Relaxed structures from a DFT study of randomly placed interstitial O atoms in TaSi2 (P6222); 12.2 per 100 lattice sites

They can include metastable forms, forms that only their symmetry keeps from distorting, and reference structures, such as a clean host or a free molecule. Many lattices were held, and may come from another functional. Learned potentials proposed many of the starting structures, and made any amorphous part.

A periodic cell (23 O, 126 Si and 63 Ta atoms), relaxed in PBEsol with the lattice free:
212
Lattice="-12.2984 4.2048 0.005 2.496 4.2945 -13.4176 -7.439 -12.7949 -6.6717" pbc="T T T"
Ta -6.316 -6.394 -19.123
Si -16.145 -3.728 -19.14
Ta -11.086 -6.379 -19.009
Si -8.602 -4.888 -19.023
Si -13.462 -4.94 -18.856
O -3.337 -5.191 -17.539
O -16.359 -3.414 -17.466
O -6.474 -3.373 -17.461
Si -11.888 -2.694 -16.98
Si -7.618 -5.793 -16.903
Si -5.255 -1.635 -16.879
Ta -7.393 -8.54 -16.756
Si -9.869 -7.185 -16.802
Si -2.394 -2.711 -16.802
Ta -12.293 -0.046 -16.766
Si -12.276 -5.813 -16.733
Ta -14.758 -4.431 -16.673
Ta -9.852 -4.32 -16.729
Si -9.875 -1.24 -16.731
Ta -7.502 -0.017 -16.693
Si -5.327 -6.846 -16.63
Ta -4.832 -4.218 -16.576
Si -7.8 -2.664 -16.583
Si -14.459 -1.778 -16.604
O -13.081 -3.343 -15.902
Ta -8.539 -6.482 -14.682
Si -10.971 0.727 -14.683
Si -8.671 -9.173 -14.568
Si -10.914 -7.808 -14.558
Ta -1.326 -1.876 -14.65
Si -11.257 3.496 -14.55
Si -6.064 -7.862 -14.528
Ta -13.594 -6.469 -14.504
Si -11.21 -5.033 -14.545
Si -6.147 -4.955 -14.531
Si -16.144 -4.931 -14.531
Si -3.768 -3.135 -14.545
Ta -11.012 -2.262 -14.484
Si -13.46 -0.982 -14.537
Si -3.879 -0.479 -14.549
Si -6.169 0.711 -14.499
Si -1.239 0.756 -14.51
Ta -8.812 2.115 -14.526
Ta -3.628 2.235 -14.523
Si -8.949 4.836 -14.463
Si -8.664 -3.492 -14.447
Ta -15.997 -2.23 -14.439
Ta -6.261 -2.11 -14.439
Si -8.77 -0.605 -14.422
Si -5.798 3.654 -14.357
Si -13.669 -3.862 -14.333
O -13.551 0.507 -13.718
O -8.823 -4.896 -13.392
O -11.273 0.449 -13.014
O -3.969 -0.428 -12.783
Si -3.55 -4.888 -12.48
Si -11.223 -9.154 -12.393
Si -8.301 -7.847 -12.431
Si -8.554 3.638 -12.408
Si -5.987 -9.132 -12.313
Si -13.711 -7.955 -12.345
Ta -11.406 -6.475 -12.336
Ta -6.113 -6.402 -12.309
Ta -15.988 -6.305 -12.278
Si -11.146 -3.765 -12.304
Si -5.977 -3.668 -12.349
Ta -13.409 -2.37 -12.336
Ta -8.687 -2.004 -12.252
Si -6.302 -0.624 -12.312
Si -8.614 0.77 -12.278
Ta -6.2 2.192 -12.335
Ta -1.2 2.172 -12.292
Si -3.53 3.709 -12.326
Si -1.245 4.935 -12.296
Si -11.189 4.961 -12.293
Si -6.206 4.979 -12.269
Ta -8.554 6.406 -12.263
Si -13.55 -5.018 -12.199
Si -16.043 -3.624 -12.245
Si -1.152 -0.728 -12.247
Si -3.622 1.105 -12.166
Ta -10.956 2.316 -12.217
Si 1.332 3.564 -12.248
Ta -3.652 -2.286 -12.056
Si -11.134 -1.036 -12.144
Si -13.785 0.47 -11.977
Si -8.127 -4.686 -11.848
O -9.491 -6.812 -11.67
O -3.552 -5.241 -10.753
Si -9.781 -9.44 -10.433
Si -7.48 3.049 -10.262
Si -14.429 -6.864 -10.227
Ta -9.867 4.236 -10.163
Si -7.125 -11.154 -10.146
Ta -12.33 -8.481 -10.093
Ta -7.237 -8.515 -10.093
Si -7.196 -2.701 -10.131
Si -14.448 -1.701 -10.083
Si -4.956 -1.462 -10.052
Ta -7.558 -0.135 -10.102
Si -9.819 1.302 -10.062
Si -0.027 1.39 -10.073
Si -4.733 1.691 -10.13
Si -12.336 2.852 -10.104
Si -2.359 2.954 -10.084
Ta -4.787 4.327 -10.131
Si -9.849 6.965 -10.111
Si -4.888 -7.199 -10.012
Si -17.174 -5.594 -9.977
Ta -14.792 -4.286 -10.002
Ta -10.002 -4.29 -10.032
Si -12.274 -3.028 -10.023
Si -9.94 -1.357 -9.996
Ta -12.264 0.017 -9.98
Ta -2.424 0.041 -9.967
Si -7.35 5.556 -10.043
Si -9.905 -7.08 -9.939
Si -7.202 -5.843 -9.926
Si -12.239 -5.661 -9.929
Ta -5.069 -4.133 -9.878
Si -2.465 -2.742 -9.859
O -5.973 0.885 -9.3
O -15.554 -7.585 -9.189
O -8.427 -3.354 -9.157
O -9.698 -9.98 -8.829
O -7.124 2.908 -8.606
O -14.681 -1.122 -8.505
Si -3.938 -0.581 -7.991
Si -11.245 3.642 -8.024
Si -8.433 -9.246 -7.903
Si -6.104 -7.848 -7.852
Ta 1.201 2.245 -7.919
Ta -3.514 2.263 -7.865
Si -8.707 5.179 -7.921
Si -13.555 -9.217 -7.823
Si -11.14 -7.827 -7.797
Si -16.089 -4.991 -7.754
Si -6.265 -4.924 -7.755
Si -13.528 -3.669 -7.773
Si -3.742 -3.386 -7.789
Ta -11.166 -2.199 -7.782
Si -1.124 0.642 -7.782
Si -10.951 0.686 -7.816
Ta -13.389 2.041 -7.785
Si -5.8 3.593 -7.764
Ta -11.232 -10.716 -7.674
Ta -3.857 -6.517 -7.661
Ta -18.419 -6.429 -7.703
Ta -13.445 -6.399 -7.685
Ta -8.666 -6.444 -7.74
Si -11.125 -4.916 -7.75
Ta -6.081 -2.115 -7.733
Si -8.642 -0.834 -7.745
Si -13.245 -0.629 -7.658
Ta -8.631 1.807 -7.728
Si -16.048 -8.013 -7.599
Si -6.093 0.546 -7.57
Si -8.55 -3.794 -7.531
O -8.711 3.729 -6.973
O -3.542 -0.365 -6.347
O -11.031 3.69 -6.297
Si -8.873 -8.071 -5.766
Si -6.352 -9.052 -5.72
Ta -1.117 2.275 -5.726
Si -13.618 -7.973 -5.604
Ta -15.852 -6.463 -5.639
Ta -11.275 -6.403 -5.628
Ta -6.093 -6.411 -5.639
Si -3.583 -4.976 -5.624
Si -13.525 -4.941 -5.56
Si -11.183 -3.67 -5.572
Si -6.189 -3.628 -5.593
Ta -13.553 -2.223 -5.555
Si -10.993 -0.804 -5.555
Si -13.632 0.578 -5.567
Si -10.924 5.217 -5.556
Si -8.687 -5.062 -5.469
Si -16.093 -3.708 -5.526
Ta -8.606 -2.292 -5.513
Ta -3.687 -2.278 -5.458
Si -6.188 -0.842 -5.477
Si -1.281 -0.82 -5.536
Si -8.711 0.503 -5.514
Ta -6.068 2.053 -5.485
Si -3.505 1.068 -5.411
Ta -11.098 1.82 -5.435
Si -8.318 3.567 -5.314
Ta -4.763 -4.259 -3.458
Si -12.386 -2.964 -3.418
Si -10.151 -1.679 -3.422
Si -14.795 -1.413 -3.403
Ta -12.418 -0.202 -3.386
Ta -7.238 0.095 -3.363
Si -9.57 1.613 -3.441
Si -2.456 -2.983 -3.28
Si -4.944 -1.371 -3.341
Ta -2.523 -0.308 -3.344
Si -4.784 1.262 -3.325
Si -12.267 2.582 -3.322
Ta -9.8 4.273 -3.314
Si -7.47 -2.894 -3.228
Si -7.195 2.737 -3.228
O -6.766 -4.578 -3.018
O -1.003 0.873 -2.737
O -8.943 -0.861 -2.518
O -10.048 1.094 -1.865
Si -11.146 3.526 -1.193
Ta -1.264 -2.118 -1.11
Si -3.732 -0.685 -1.085
Si -6.049 0.696 -1.104
Si -1.108 0.523 -1.019
Ta -8.445 2.156 -0.978

A periodic cell (23 O, 126 Si and 63 Ta atoms), relaxed in PBEsol with the lattice free:
212
Lattice="-12.2946 4.2034 0.0127 2.5078 4.305 -13.4313 -7.4287 -12.7792 -6.655" pbc="T T T"
Si -16.178 -3.69 -19.154
Ta -6.267 -6.356 -19.074
Ta -11.061 -6.355 -18.992
Si -8.55 -4.89 -18.981
Si -13.454 -4.911 -18.846
O -16.185 -3.384 -17.477
O -6.412 -3.195 -17.545
O -3.287 -5.1 -17.445
Si -11.867 -2.711 -17.011
Si -5.239 -1.649 -16.911
Si -9.823 -7.15 -16.789
Si -7.47 -5.683 -16.79
Si -2.352 -2.661 -16.846
Ta -12.267 -0.002 -16.769
Ta -7.353 -8.497 -16.734
Si -5.227 -6.925 -16.652
Si -12.251 -5.759 -16.719
Ta -9.808 -4.306 -16.717
Si -9.867 -1.241 -16.732
Ta -7.487 0.006 -16.697
Ta -14.621 -4.37 -16.582
Ta -4.943 -4.291 -16.609
Si -7.78 -2.654 -16.569
Si -14.395 -1.715 -16.551
O -12.904 -3.202 -15.686
Ta -1.336 -1.857 -14.673
Si -10.943 0.719 -14.682
Si -8.653 -9.163 -14.556
Ta -8.551 -6.458 -14.641
Si -3.772 -3.162 -14.602
Si -3.868 -0.472 -14.597
Si -11.241 3.508 -14.556
Si -10.902 -7.805 -14.547
Si -6.048 -7.844 -14.505
Ta -13.564 -6.448 -14.485
Si -11.147 -5.067 -14.528
Si -16.144 -4.926 -14.522
Si -6.19 -4.949 -14.521
Ta -11.039 -2.303 -14.518
Ta -6.245 -2.113 -14.458
Si -13.427 -0.957 -14.485
Si -6.139 0.723 -14.516
Si -1.217 0.782 -14.527
Ta -8.792 2.123 -14.531
Ta 1.248 2.193 -14.531
Ta -3.611 2.255 -14.549
Si -8.923 4.856 -14.477
Si -8.648 -3.52 -14.42
Ta -15.984 -2.23 -14.418
Si -8.756 -0.612 -14.432
Si -5.787 3.67 -14.367
Si -13.742 -3.848 -14.242
O -13.53 0.545 -13.707
O -8.854 -4.899 -13.316
O -11.253 0.457 -13.013
O -3.906 -0.415 -12.834
Si -3.54 -4.874 -12.485
Si -11.199 -9.15 -12.38
Si -8.301 -7.837 -12.405
Si -5.947 -3.672 -12.361
Ta -6.187 2.203 -12.354
Si -8.549 3.655 -12.42
Si -5.98 -9.124 -12.304
Si -13.681 -7.934 -12.327
Ta -11.384 -6.468 -12.311
Ta -6.108 -6.399 -12.292
Ta -15.968 -6.3 -12.254
Si -11.171 -3.761 -12.294
Ta -13.41 -2.344 -12.279
Si -1.139 -0.705 -12.265
Si -6.297 -0.619 -12.325
Si -8.592 0.786 -12.29
Ta -1.19 2.187 -12.301
Si -3.505 3.723 -12.333
Si -11.17 4.975 -12.294
Si -6.195 4.994 -12.276
Si -1.218 4.962 -12.292
Ta -8.535 6.42 -12.269
Si -13.523 -5.019 -12.156
Si -16.034 -3.615 -12.22
Ta -8.674 -1.998 -12.25
Si -11.122 -1.043 -12.169
Si -3.615 1.118 -12.194
Ta -10.947 2.325 -12.223
Si 1.353 3.572 -12.236
Ta -3.652 -2.271 -12.087
Si -13.778 0.49 -11.971
Si -8.095 -4.663 -11.81
O -9.485 -6.811 -11.616
O -3.547 -5.21 -10.755
Si -9.786 -9.462 -10.392
Si -7.46 3.078 -10.281
Si -14.419 -6.862 -10.197
Si -4.727 1.7 -10.152
Ta -9.853 4.252 -10.163
Si -7.133 -11.152 -10.136
Ta -12.316 -8.48 -10.067
Ta -7.228 -8.514 -10.083
Si -7.191 -2.7 -10.139
Si -14.461 -1.694 -10.059
Si -4.957 -1.451 -10.083
Ta -7.561 -0.14 -10.111
Si -9.81 1.315 -10.07
Si -0.013 1.407 -10.079
Si -12.33 2.863 -10.116
Si -2.35 2.97 -10.096
Ta -4.776 4.347 -10.138
Si -9.803 6.991 -10.096
Si -4.889 -7.199 -9.998
Si -17.166 -5.597 -9.962
Ta -14.786 -4.28 -9.981
Ta -10.001 -4.276 -10.018
Si -12.278 -3.019 -9.996
Si -9.946 -1.35 -10.007
Ta -12.257 0.03 -9.982
Ta -2.42 0.064 -9.984
Si -7.328 5.575 -10.046
Si -9.899 -7.101 -9.9
Si -7.198 -5.84 -9.909
Si -12.223 -5.661 -9.906
Ta -5.074 -4.128 -9.879
Si -2.473 -2.709 -9.874
O -5.978 0.904 -9.328
O -15.537 -7.595 -9.162
O -8.42 -3.338 -9.157
O -9.67 -9.959 -8.773
O -7.127 2.917 -8.621
O -14.683 -1.095 -8.489
Si -3.957 -0.556 -8.019
Si -11.242 3.651 -8.036
Si -8.384 -9.241 -7.875
Ta 1.218 2.246 -7.927
Ta -3.516 2.262 -7.882
Si -8.685 5.171 -7.915
Si -13.543 -9.223 -7.801
Si -11.135 -7.835 -7.761
Si -6.094 -7.844 -7.838
Si -6.266 -4.906 -7.754
Si -13.52 -3.656 -7.756
Si -3.745 -3.363 -7.801
Ta -11.156 -2.194 -7.771
Si -8.641 -0.823 -7.757
Si -1.123 0.648 -7.793
Si -10.949 0.698 -7.823
Ta -13.382 2.054 -7.791
Si -5.802 3.595 -7.776
Ta -11.227 -10.696 -7.651
Ta -3.855 -6.504 -7.657
Ta -18.389 -6.407 -7.684
Ta -13.429 -6.39 -7.666
Ta -8.657 -6.426 -7.736
Si -16.066 -4.989 -7.745
Si -11.119 -4.912 -7.736
Ta -6.084 -2.097 -7.749
Si -13.235 -0.614 -7.655
Ta -8.631 1.811 -7.742
Si -16.044 -7.994 -7.569
Si -6.11 0.563 -7.593
Si -8.582 -3.773 -7.535
O -8.691 3.719 -6.963
O -3.54 -0.36 -6.379
O -11.009 3.685 -6.313
Si -8.854 -8.05 -5.792
Si -6.262 -9.051 -5.67
Ta -1.128 2.268 -5.719
Si -13.586 -7.978 -5.61
Ta -15.827 -6.451 -5.604
Ta -11.275 -6.394 -5.609
Ta -6.072 -6.391 -5.648
Si -3.579 -4.959 -5.624
Si -11.177 -3.663 -5.561
Si -6.185 -3.602 -5.6
Si -10.993 -0.789 -5.552
Si -13.626 0.588 -5.564
Si -10.926 5.21 -5.562
Si -8.659 -5.021 -5.465
Si -13.511 -4.929 -5.539
Si -16.081 -3.708 -5.521
Ta -8.602 -2.274 -5.516
Ta -3.678 -2.264 -5.469
Ta -13.543 -2.208 -5.543
Si -6.179 -0.819 -5.49
Si -1.273 -0.814 -5.533
Si -8.714 0.516 -5.52
Ta -6.059 2.059 -5.49
Si -3.517 1.053 -5.419
Ta -11.11 1.826 -5.439
Si -8.299 3.592 -5.304
Ta -4.764 -4.225 -3.46
Si -9.564 1.634 -3.457
Si -12.379 -2.96 -3.407
Si -10.147 -1.67 -3.421
Si -14.79 -1.399 -3.39
Ta -2.523 -0.279 -3.354
Ta -12.414 -0.195 -3.381
Ta -7.239 0.086 -3.37
Si -2.45 -2.956 -3.279
Si -4.932 -1.356 -3.347
Si -4.784 1.274 -3.321
Si -12.262 2.595 -3.315
Ta -9.809 4.288 -3.311
Si -7.456 -2.886 -3.243
Si -7.186 2.718 -3.224
O -6.766 -4.577 -3.032
O -1.002 0.878 -2.689
O -8.948 -0.849 -2.513
O -10.05 1.111 -1.884
Si -11.14 3.528 -1.182
Si -3.723 -0.667 -1.076
Si -6.052 0.697 -1.104
Si -1.131 0.526 -0.983
Ta -8.45 2.154 -0.974

A periodic cell (23 O, 126 Si and 63 Ta atoms), relaxed in PBEsol with the lattice free:
212
Lattice="-2.4227 4.1719 13.3743 12.2413 -4.3195 6.7573 7.3388 12.8124 -0.0806" pbc="T T T"
Si 6.313 9.109 1.025
Si 1.14 0.692 1.084
Si 3.754 5.015 1.107
Ta 6.145 6.417 1.107
Ta 8.441 10.685 1.083
O 2.195 2.938 1.793
O 5.017 9.729 1.96
O 5.846 -1.087 3.089
Si 11.687 10.972 3.071
Si 0.057 1.468 3.231
Si 7.238 11.796 3.16
Ta 2.432 -0.007 3.315
Si 4.815 1.495 3.325
Si 7.251 2.884 3.269
Ta 4.889 4.208 3.331
Si 2.367 5.434 3.271
Si 4.886 6.933 3.349
Si 9.534 6.862 3.271
Si 2.538 2.883 3.448
Ta 9.781 4.245 3.396
Si 7.269 5.513 3.352
Ta 7.316 8.298 3.473
Si 9.353 10.044 3.464
Si 5.073 10.473 3.488
O 10.636 7.763 4.233
O 7.174 11.786 4.965
Si 6.188 13.888 5.296
Si 8.517 3.319 5.353
Si 11.315 4.716 5.416
Ta 3.432 6.349 5.438
Si 3.862 0.626 5.495
Ta 11.121 1.916 5.521
Ta 1.27 2.144 5.468
Ta 6.167 2.067 5.541
Si 3.571 3.506 5.529
Si 1.204 4.833 5.524
Si 15.873 7.881 5.5
Si 13.54 9.267 5.466
Ta 11 10.782 5.465
Si 8.758 12.164 5.518
Ta 8.572 -2.164 5.559
Si 10.954 -0.769 5.623
Si 6.142 -0.725 5.635
Si 8.672 0.668 5.579
Si 6.217 4.701 5.613
Ta 13.617 6.302 5.612
Ta 8.273 6.428 5.612
Si 5.917 7.76 5.569
Si 13.49 3.531 5.694
Si 11.272 7.319 5.726
Si 3.751 9.015 5.69
Si 8.412 9.152 5.663
Ta 6.044 10.314 5.891
O 11.079 8.906 6.274
O 4.904 5.425 6.704
O 8.777 3.848 6.931
O 6.384 13.275 6.927
O 11.109 4.528 7.112
Si 8.998 13.409 7.466
Si 13.168 -0.603 7.72
Ta 3.761 2.08 7.694
Si 1.225 3.484 7.746
Ta 1.326 6.185 7.739
Ta 15.859 6.57 7.666
Si 3.296 7.882 7.747
Si 13.485 7.927 7.682
Si 18.35 7.912 7.666
Si 15.829 9.253 7.684
Si 11.162 12.003 7.748
Ta 10.999 -2.172 7.808
Si 8.587 -0.743 7.792
Si 10.844 0.538 7.809
Si 6.114 0.604 7.784
Si 3.576 4.71 7.796
Ta 6.45 6.337 7.826
Si 8.757 7.848 7.824
Ta 3.809 10.596 7.815
Ta 8.632 10.592 7.813
Ta 13.507 10.667 7.754
Ta 8.571 1.968 7.893
Ta 13.487 2.03 7.859
Si 6.204 3.325 7.896
Si 15.887 3.362 7.887
Si 13.671 4.964 7.908
Si 11.028 3.073 8.005
Si 8.698 5.154 8.023
Si 6.281 9.095 7.992
Si 10.842 9.109 7.968
Si 6.212 11.88 7.972
Ta 11.037 6.355 8.067
O 4.636 7.102 8.45
O 8.163 13.497 8.942
Si 7.16 14.663 9.611
Si 14.711 7.477 9.822
Si 2.494 2.805 9.935
Ta 12.281 8.574 9.94
Ta 17.14 8.729 9.856
Ta 9.901 12.73 9.937
Si 9.766 -1.352 10.035
Ta 7.336 -0.045 10.019
Si 4.914 1.321 9.972
Si 9.785 1.266 10.048
Ta 4.915 4.134 10.017
Ta -0.055 4.309 9.988
Si 2.587 5.535 9.997
Si 14.7 9.916 9.954
Si 9.833 10.023 10.049
Si 12.288 11.418 9.958
Ta 4.842 12.652 10.034
Ta 12.114 -0.024 10.091
Si 7.378 2.843 10.068
Si 12.219 2.785 10.112
Ta 14.614 3.827 10.096
Si 7.331 5.414 10.069
Si 12.417 5.488 10.097
Si 9.612 6.961 10.087
Si 5.004 7.183 10.149
Ta 7.398 8.427 10.114
Ta 2.403 8.527 10.136
Si 4.909 9.801 10.065
Si 7.385 11.143 10.079
Ta 9.812 4.184 10.166
O 15.968 5.218 10.749
O 6.832 13.755 10.992
O 10.704 7.741 11.174
O 14.839 7.228 11.552
O 2.31 3.447 12.106
Si 1.388 4.964 12.094
Si 13.453 9.45 12.121
Si 11.283 13.324 12.057
Si 8.638 0.671 12.155
Ta 6.193 1.886 12.203
Si 6.135 5.26 12.163
Ta 3.735 6.417 12.242
Si 8.674 9.437 12.171
Ta 15.9 10.608 12.167
Ta 11.07 10.774 12.186
Si 3.551 12.007 12.222
Si 13.497 12.039 12.225
Si 8.553 12.102 12.173
Ta 8.308 14.71 12.242
Si 10.884 -0.676 12.291
Ta 10.968 2.017 12.282
Si 8.625 3.394 12.304
Si 11.089 4.889 12.265
Ta 8.513 6.109 12.307
Si 1.155 7.828 12.321
Si 6.111 7.845 12.349
Si 16.247 7.852 12.323
Si 3.777 9.141 12.285
Ta 6.155 10.573 12.307
Si 13.329 3.398 12.357
Si -1.173 3.606 12.407
Si 4.037 3.578 12.423
Si 5.866 13.263 12.412
Ta 13.489 6 12.515
Si 11.673 7.697 12.528
O 6.009 3.794 13.069
O 8.932 8.015 13.108
O 10.121 14.108 13.051
Si 8.338 -0.588 14.207
Ta 1.409 6.185 14.3
Si 11.01 3.53 14.35
Si 3.729 4.923 14.434
Si 11.427 9.004 14.434
Ta 8.476 10.801 14.39
Si 6.101 0.603 14.534
Si 10.934 0.642 14.514
Ta 8.519 1.982 14.507
Si 1.204 3.502 14.493
Si 8.561 4.738 14.523
Si 13.667 7.66 14.548
Si 3.763 7.778 14.468
Si 6.135 9.11 14.509
Si 15.805 9.072 14.505
Ta 13.508 10.527 14.471
Ta 17.95 10.789 14.454
Si 11.2 12.001 14.47
Ta 11.08 6.174 14.601
Ta 6.151 6.391 14.583
Si 6.138 11.983 14.578
Si 8.199 13.337 14.594
Ta 3.873 2.076 14.699
Si 6.303 3.383 14.738
Si 13.25 4.685 14.704
Si 8.623 7.368 14.696
O 9.846 9.37 14.931
O 16.329 11.511 15.581
O 11.178 3.144 16.016
Ta 9.954 12.582 16.596
Ta 4.994 4.301 16.714
Si 7.385 5.501 16.717
Si 9.887 9.788 16.662
Si 12.299 11.263 16.693
Ta 14.72 12.616 16.695
Si 12.376 13.808 16.698
Si 9.761 1.259 16.811
Si 7.433 2.786 16.828
Si 12.276 5.61 16.815
Si 14.732 6.997 16.76
Si 9.909 7.085 16.785
Ta 12.337 8.328 16.819
Si 14.68 9.695 16.776
Si 12.541 2.601 16.885
Ta 9.705 4.306 16.888
Si 17.231 11.493 17.06
Si 8.651 0.542 18.983
Ta 10.999 1.985 19.001
Si 11.18 4.776 18.975
Ta 13.517 6.243 19.012
Si 13.599 9.032 19.039
Ta 15.91 10.517 18.968

A periodic cell (23 O, 126 Si and 63 Ta atoms), relaxed in PBEsol with the lattice free:
212
Lattice="-4.9428 0.058 13.4398 12.2303 -4.2137 6.6552 7.3728 12.804 0.04" pbc="T T T"
Si 3.522 4.825 1.195
Si 6.179 9.22 1.212
Ta 8.595 10.557 1.218
Si 1.13 0.819 1.252
O 4.705 6.852 2.066
Si 2.21 2.656 3.244
Ta 5.15 4.094 3.192
Ta 7.49 8.287 3.263
Si 9.907 9.812 3.337
Si 4.846 -1.34 3.353
Ta 2.455 0.019 3.368
Ta 7.39 0.154 3.409
Si 4.915 1.346 3.364
Si -0.043 1.446 3.448
Si 7.369 5.587 3.392
Si 2.36 5.855 3.416
Si 9.837 7.087 3.358
Ta 12.147 8.352 3.364
Si 4.745 9.955 3.407
Si 7.487 11.593 3.439
Ta 9.85 4.235 3.45
Si 7.625 2.848 3.601
Si 4.841 7.522 3.627
O 3.443 3.483 4.09
O 7.439 10.038 4.424
O 14.558 9.669 4.876
Ta 13.302 6.405 5.541
Si 6.227 7.403 5.528
Si 16.129 7.571 5.505
Si 6.043 -0.57 5.631
Si 10.983 -0.615 5.606
Si 1.143 -0.481 5.62
Si 3.728 0.721 5.589
Si 8.688 0.773 5.65
Si -1.117 0.893 5.648
Ta 6.169 2.139 5.611
Ta 11.033 2.154 5.569
Si 13.369 3.629 5.609
Si 6.098 4.81 5.62
Si 1.336 4.894 5.576
Si 11.11 4.946 5.588
Ta 8.594 6.415 5.6
Si 10.898 7.751 5.553
Si 3.582 9.298 5.595
Si 8.708 9.269 5.576
Ta 11.001 10.701 5.59
Ta 1.176 2.191 5.681
Si 8.558 3.675 5.698
Ta 3.703 6.4 5.665
Si 13.135 9.186 5.713
Ta 6.01 10.975 5.668
Ta 8.58 -1.875 5.795
Si 3.674 3.708 5.775
Si 10.462 -3.573 5.854
O 6.241 8.965 6.191
Ta 16.001 6.138 7.614
Si 18.744 7.931 7.631
Ta 13.584 2.11 7.72
Si 15.802 3.535 7.71
Si 10.679 3.766 7.678
Si 10.808 9.209 7.702
Ta 8.439 10.806 7.749
Si 3.736 -0.633 7.798
Si 13.54 -0.579 7.776
Si 1.198 0.738 7.816
Si 6.051 0.732 7.835
Si 11.017 0.725 7.779
Ta 3.688 2.117 7.753
Ta 8.578 2.23 7.843
Si 6.225 3.575 7.812
Si 1.304 3.653 7.824
Si 13.511 5.095 7.77
Ta 11.015 6.435 7.845
Si 3.794 7.928 7.823
Si 8.602 7.901 7.827
Si 13.191 8.026 7.759
Ta 3.761 10.671 7.821
Si 6.047 12.346 7.777
Ta 6.096 -2 7.861
Ta 11.017 -1.967 7.879
Si 8.652 -0.446 7.902
Ta -1.098 2.298 7.88
Si 3.646 4.972 7.903
Si 8.421 5.048 7.88
Ta 1.323 6.277 7.866
Ta 6.069 6.297 7.914
Si 5.983 9.215 7.894
Si 8.515 -3.062 8.071
O 14.813 7.692 8.272
O 17.217 7.731 8.318
O 11.95 3.041 8.536
O 10.709 9.54 9.401
Si -0.043 -0.958 9.773
Si 9.921 1.502 9.939
Si 2.087 2.642 9.853
Ta 12.274 0.045 10.031
Ta -2.446 0.11 10.031
Ta 2.543 0.13 9.995
Si 4.95 1.403 10.041
Ta 5.067 4.367 9.952
Ta 14.654 4.406 9.994
Si 12.248 5.68 10.013
Si 9.704 7.082 10.044
Ta 7.259 8.42 9.988
Ta 2.35 8.472 9.96
Si 5.291 10.235 9.988
Si 4.903 -1.187 10.092
Si 9.818 -1.138 10.073
Ta 7.349 0.133 10.079
Si 7.348 2.969 10.057
Ta 0.013 4.314 10.063
Ta 9.698 4.384 10.1
Si 7.348 5.675 10.128
Si 2.56 5.8 10.054
Si 4.908 7.085 10.076
Si 14.83 7.558 10.06
Si 9.326 10.202 10.109
Si 7.283 -2.732 10.159
Si -0.088 1.417 10.153
Si 12.266 3.201 10.206
Ta 12.353 8.545 10.157
Ta 17.215 8.763 10.188
O 3.325 3.524 10.562
O 3.971 9.493 10.808
O 7.788 11.388 11.416
O 9.692 9.652 11.68
Si 8.651 1.125 12.034
Ta 13.507 6.685 12.086
Ta 8.54 -1.711 12.227
Ta 11.03 2.241 12.234
Si 13.549 3.279 12.223
Si 1.438 4.976 12.188
Si 10.895 5.117 12.212
Si 10.999 7.767 12.185
Si 15.889 7.795 12.247
Si 3.715 11.758 12.176
Si 6.053 -0.514 12.327
Si 11.014 -0.507 12.291
Si -1.244 0.759 12.34
Si 3.758 0.871 12.307
Ta 1.113 2.099 12.319
Ta 6.087 2.238 12.324
Si 3.587 3.571 12.268
Si -1.252 3.661 12.329
Si 8.44 3.675 12.301
Si 6.089 4.955 12.341
Ta 8.52 6.405 12.342
Ta 3.667 6.487 12.278
Si 1.193 7.903 12.329
Si 5.981 7.855 12.259
Ta 3.767 -1.876 12.432
Si 13.366 9.424 12.366
Si 1.446 -0.504 12.467
Si 8.279 9.046 12.506
Si 3.807 9.122 12.485
Ta 6.175 10.675 12.545
O -3.924 0.421 12.984
O 13.432 4.802 12.958
O 8.588 -3.551 13.082
O 8.495 0.176 13.501
O 3.53 3.886 13.949
Si 0.863 3.814 14.221
Si 11.08 3.747 14.269
Ta 10.981 6.447 14.432
Ta 1.458 6.458 14.437
Si 13.573 7.751 14.423
Si 11.186 9.176 14.419
Si 11.041 0.84 14.511
Ta -1.28 2.133 14.512
Ta 8.47 2.181 14.532
Si 8.516 4.894 14.51
Ta 6.124 6.439 14.53
Ta 6.043 -2.053 14.602
Si -1.22 -0.598 14.573
Si 3.757 -0.542 14.606
Si 1.063 0.689 14.608
Si 6.038 0.77 14.601
Si 6.172 3.592 14.623
Si 13.186 4.898 14.642
Si 8.488 7.792 14.585
Si 3.784 7.874 14.567
Si 6.064 9.224 14.63
Ta 8.422 10.738 14.61
Si 8.185 -3.674 14.733
Si 8.623 -1.014 14.767
Ta 3.689 2.041 14.755
Si 3.774 5.341 14.769
O 1.816 3.177 15.54
O 10.032 9.644 15.643
O 11.154 3.358 15.927
Ta 12.565 8.515 16.588
Si 12.269 5.785 16.73
Si 9.47 6.964 16.661
Si 14.687 7.093 16.694
Si 7.497 -2.592 16.771
Si 4.834 -1.268 16.844
Si 9.897 -1.192 16.814
Ta 7.347 0.03 16.829
Si 9.716 1.419 16.763
Si 7.346 2.956 16.817
Si 7.239 5.588 16.762
Si 2.29 -2.184 16.875
Si 4.956 1.384 16.865
Si 12.434 2.729 16.875
Ta 9.617 4.373 16.855
O 10.733 7.939 17.332
O 6.505 -3.366 17.938
Si 11.154 4.85 18.883
Ta 8.694 -1.881 18.999
Si 8.619 0.799 18.981
Ta 10.993 2.128 18.991
Ta 13.483 6.324 18.971
